Relaxed structures: KGeF3

In KGeF3, a fraction x of the K atoms was replaced by Cs. Every composition used one cell of 10 atoms with 2 of these sites, and the atoms and the lattice relaxed.

CsGeF3 (P21/m), relaxed in PBEsol:
{"group": "P2_1/m", "cell": {"a": 5.143, "b": 6.008, "c": 7.619, "beta": 107.98}, "sites": [["Cs", "2e", 0.1599, 0.25, 0.2982], ["F", "2e", 0.2081, 0.75, 0.1374], ["F", "4f", 0.3313, 0.0304, 0.685], ["Ge", "2e", 0.4327, 0.25, 0.8637]]}
